Relaxed crystal structures

Rb2Hg3Te4 (Pbcn), relaxed in r2SCAN+rVV10:
{"group": "Pbcn", "cell": {"a": 12.15, "b": 7.313, "c": 14.435}, "sites": [["Rb", "8d", 0.1341, 0.1581, 0.0444], ["Hg", "4c", 0, 0.3958, 0.25], ["Hg", "8d", 0.1548, 0.1598, 0.7519], ["Te", "8d", 0.0762, 0.3602, 0.6085], ["Te", "8d", 0.1554, 0.1652, 0.3439]]}

Hg4CdGa2Te8 (I-4m2), relaxed in r2SCAN+rVV10:
{"group": "I-4m2", "cell": {"a": 8.957, "c": 12.377}, "sites": [["Hg", "8g", 0.2257, 0.2257, 0], ["Cd", "2c", 0, 0.5, 0.25], ["Ga", "4e", 0, 0, 0.2483], ["Te", "8i", 0.2397, 0, 0.623], ["Te", "8i", 0.2609, 0, 0.1506]]}

HgCdTe2 (P-4m2), relaxed in r2SCANh:
{"group": "P-4m2", "cell": {"a": 4.632, "c": 6.538}, "sites": [["Hg", "1a", 0, 0, 0], ["Cd", "1c", 0.5, 0.5, 0.5], ["Te", "2g", 0, 0.5, 0.2508]]}
